Relaxed surfaces of BeInAlTe4 (I-4)

Miller indices refer to the conventional cell with roughly a = 6.1 Å, c = 11.9 Å. A slab's termination, or an adsorbate's site, needn't be the most stable one. Unless it was free, the lattice is the bulk crystal's, which may come from another functional.

A (102) slab (8 Al, 8 Be, 8 In and 32 Te atoms), relaxed in r2SCAN+rVV10 with the first 21 atoms held:
56
Lattice="6.0166 0 0 0 16.8114 0 0 0 29.3765" pbc="T T F"
Te 1.726 2.008 11.599
Al 0 3.996 11.589
Be 0 8.198 11.589
In 0 16.604 11.589
Te 1.282 10.307 11.703
Te 1.578 14.283 11.682
Te 4.438 12.448 13.472
In 3.008 6.045 13.689
Te 4.735 8.26 13.7
Al 3.008 10.248 13.689
Be 3.008 14.451 13.689
Te 4.587 3.724 13.783
Te 4.29 16.56 13.803
Te 1.43 1.889 15.573
Be 0 3.892 15.79
In 0 12.298 15.79
Te 1.726 14.513 15.8
Al 0 16.5 15.79
Te 1.282 6.001 15.904
Te 1.578 9.977 15.883
Te 4.438 8.141 17.674
Te 1.167 6.328 6.476
Te 1.44 10.481 7.195
Te 1.957 1.92 7.271
Te 1.461 14.46 7.334
In 0.424 4.022 7.83
Al 0.29 8.242 7.816
Be 0.388 12.535 7.991
Te 4.485 16.749 9.238
Be 2.981 1.876 9.437
Al 2.931 14.631 9.41
In 3.071 10.41 9.548
Te 4.3 4.051 9.61
Te 4.497 7.986 9.614
Te 4.715 12.614 9.637
Te 1.424 6.203 11.349
In 3.017 1.805 17.844
Te 4.752 3.981 17.921
Al 2.998 5.972 17.9
Be 2.988 10.104 17.932
Te 4.298 12.214 18.017
Te 4.592 16.288 18.006
Te 1.318 14.388 19.667
Al 5.997 12.061 20.027
Be 0.052 16.457 19.982
Te 1.267 1.766 20.075
Te 1.585 5.659 20.061
In 5.928 7.991 20.116
Te 1.758 10.154 20.076
In 3.407 14.196 21.413
Al 3.325 1.856 21.628
Be 3.417 5.86 21.636
Te 4.765 16.537 22.121
Te 4.748 12.046 22.306
Te 4.441 7.818 22.373
Te 4.312 3.89 22.621
